Relaxed surfaces of CNi4 (Pmma)

Miller indices refer to the conventional cell with roughly a = 3.6 Å, b = 3.6 Å, c = 7.4 Å. A slab's termination, or an adsorbate's site, needn't be the most stable one. Unless it was free, the lattice is the bulk crystal's, which may come from another functional.

A (001) slab (4 C and 16 Ni atoms, net moment 4.3 μB), relaxed in r2SCAN:
20
Lattice="3.703 0 0 0 3.7378 0 0 0 26.8767" pbc="T T F"
C 0 2.803 7.099
Ni 1.851 2.803 7.347
Ni 0 0.934 7.356
Ni 0 2.803 9.006
Ni 1.851 0.934 9.066
Ni 0 0.934 10.559
Ni 1.851 2.803 10.59
Ni 1.851 0.934 12.329
C 0 0.934 12.355
Ni 0 2.803 12.592
Ni 0 0.934 14.285
C 0 2.803 14.522
Ni 1.851 2.803 14.547
Ni 1.851 0.934 16.287
Ni 0 2.803 16.317
Ni 1.851 2.803 17.811
Ni 0 0.934 17.871
Ni 1.851 0.934 19.529
Ni 0 2.803 19.521
C 0 0.934 19.778
